Relaxed structures from a DFT study of gaseous RuHCl3; name: trichlorohydridoruthenium

They can include metastable forms and fragments. An ion may have rearranged or come apart. Learned potentials proposed many of the starting structures.

The cation of RuHCl3 (3 Cl, 1 H and 1 Ru atoms, charge +1, doublet), relaxed in ωB97X-D3(BJ):
5
pbc="F F F"
Ru -0.692 -0.662 0.56
H 1.192 0.241 -1.316
Cl -1.781 1.124 0.962
Cl 1.287 -0.526 1.374
Cl -0.007 -0.176 -1.581

The anion of RuHCl3 (3 Cl, 1 H and 1 Ru atoms, charge -1, doublet), relaxed in ωB97X-D3(BJ):
5
pbc="F F F"
Ru 0.072 -0.144 0.19
H -1.16 0.761 0.273
Cl 0.704 0.341 -1.901
Cl 1.446 1.171 1.477
Cl -1.062 -2.129 -0.038
